Relaxed crystal structures

CaSn2F6 (P21/c), relaxed in r2SCAN+rVV10:
{"group": "P2_1/n", "cell": {"a": 4.05, "b": 10.354, "c": 7.716, "beta": 115.36}, "sites": [["Ca", "2a", 0, 0, 0], ["Sn", "4e", 0.7773, 0.146, 0.4143], ["F", "4e", 0.3042, 0.0326, 0.3222], ["F", "4e", 0.6056, 0.1091, 0.1119], ["F", "4e", 0.4062, 0.2974, 0.3458]]}

K2ThF6 (P-62m), relaxed in r2SCAN+rVV10:
{"group": "P-62m", "cell": {"a": 6.506, "c": 3.799}, "sites": [["K", "2c", "1/3", "2/3", 0], ["Th", "1b", 0, 0, 0.5], ["F", "3f", 0.2311, 0, 0], ["F", "3g", 0.6474, 0, 0.5]]}

SrCa2F6 (I4/mmm), relaxed in r2SCAN+rVV10:
{"group": "I4/mmm", "cell": {"a": 3.906, "c": 16.684}, "sites": [["Sr", "2a", 0, 0, 0], ["Ca", "4e", 0, 0, 0.3301], ["F", "8g", 0, 0.5, 0.0893], ["F", "4d", 0, 0.5, 0.25]]}

PbMg2F6 (P-31m), relaxed in r2SCAN+rVV10:
{"group": "P-31m", "cell": {"a": 5.251, "c": 5.179}, "sites": [["Pb", "1a", 0, 0, 0], ["Mg", "2d", "1/3", "2/3", 0.5], ["F", "6k", 0.3723, 0, 0.291]]}
